Relaxed surfaces of ReW2 (C2/m)

Miller indices refer to the conventional cell with roughly a = 4.5 Å, b = 3.1 Å, c = 13.4 Å, beta = 92.7°. A slab's termination, or an adsorbate's site, needn't be the most stable one. Unless it was free, the lattice is the bulk crystal's, which may come from another functional.

A (001) slab (2 Re and 4 W atoms), relaxed in r2SCAN:
6
Lattice="2.7452 0 0 0.9685 2.5686 0 0 0 25.8756" pbc="T T F"
Re 0.702 0.486 7.452
W 2.558 1.769 9.545
W 0.7 0.484 11.813
W 2.557 1.769 14.063
W 0.7 0.484 16.331
Re 2.555 1.767 18.423

A (11-3) slab (10 Re and 20 W atoms), relaxed in r2SCAN:
30
Lattice="2.7452 0 0 -0.2955 15.1583 0 0 0 23.917" pbc="T T F"
W 2.586 3.753 7.432
W 1.731 6.325 7.484
W 0.824 8.933 7.514
Re 0.356 1.192 7.551
W -0.091 11.551 7.606
Re 1.449 14.077 7.745
Re 1.56 2.398 9.583
W 0.788 4.962 9.616
W -0.083 7.565 9.642
W 1.756 10.148 9.708
W 0.826 12.719 9.823
Re 0.221 0.121 9.875
Re 2.623 3.643 11.832
W 1.764 6.214 11.845
W 0.875 8.8 11.911
W -0.042 11.368 12.006
Re 1.251 1.366 12.085
W 1.815 13.954 12.072
Re 0.908 4.889 14.042
W 0.007 7.448 14.094
W 1.823 10.02 14.209
W 0.341 0.047 14.301
Re 2.314 2.612 14.334
W 0.916 12.603 14.275
Re 2.13 6.091 16.172
W 0.925 8.617 16.311
Re 0.773 3.817 16.366
W 0.01 11.235 16.403
W 1.848 13.843 16.433
W 1.289 1.256 16.485

A (11-2) slab (10 Re and 20 W atoms), relaxed in r2SCAN:
30
Lattice="2.7452 0 0 -1.264 14.0857 0 0 0 26.3683" pbc="T T F"
W -0.052 8.116 7.502
W 1.734 10.605 7.944
Re 0.451 13.012 8.456
Re 0.337 1.173 8.617
W -0.187 3.724 8.871
W 1.689 6.254 9.222
W 0.791 8.822 9.776
W -0.118 11.341 10.318
Re 1.554 2.051 10.806
Re -1.055 13.847 10.764
W 0.732 4.553 11.217
W -0.123 7.094 11.684
W 1.748 9.639 12.247
W 0.873 12.185 12.741
Re 1.263 0.618 13.143
Re -0.134 2.899 13.225
W 1.737 5.418 13.628
W 0.863 7.964 14.122
W -0.012 10.509 14.685
W -0.867 13.05 15.152
Re 2.321 1.466 15.562
Re 0.92 3.756 15.604
W -0.017 6.262 16.05
W 1.819 8.781 16.592
W 0.921 11.349 17.146
W 0.052 13.879 17.497
Re 0.792 2.344 17.751
Re 2.159 4.591 17.912
W 0.876 6.998 18.425
W -0.083 9.487 18.867

A (100) slab (10 Re and 20 W atoms), relaxed in r2SCAN:
30
Lattice="3.1232 0 0 0 13.2463 0 0 0 24.2874" pbc="T T F"
Re 0 1.078 7.456
W 1.562 3.212 7.547
W 0 5.468 7.699
W 1.562 7.719 7.754
Re 1.562 12.166 7.849
W 0 9.942 7.892
Re 1.562 0.872 9.549
W 0 3.127 9.732
W 1.562 5.364 9.854
W 0 7.611 9.944
W 1.562 9.843 10.039
Re 0 12.028 10.138
Re 0 0.832 11.88
W 1.562 3.01 11.978
W 0 5.264 12.096
W 1.562 7.51 12.192
W 0 9.764 12.309
Re 1.562 11.942 12.407
Re 1.562 0.746 14.149
W 0 2.93 14.248
W 1.562 5.162 14.344
W 0 7.41 14.433
W 1.562 9.647 14.556
Re 0 11.901 14.739
Re 0 0.608 16.438
W 1.562 2.831 16.395
W 0 5.055 16.533
W 1.562 7.306 16.588
W 0 9.561 16.741
Re 1.562 11.696 16.831
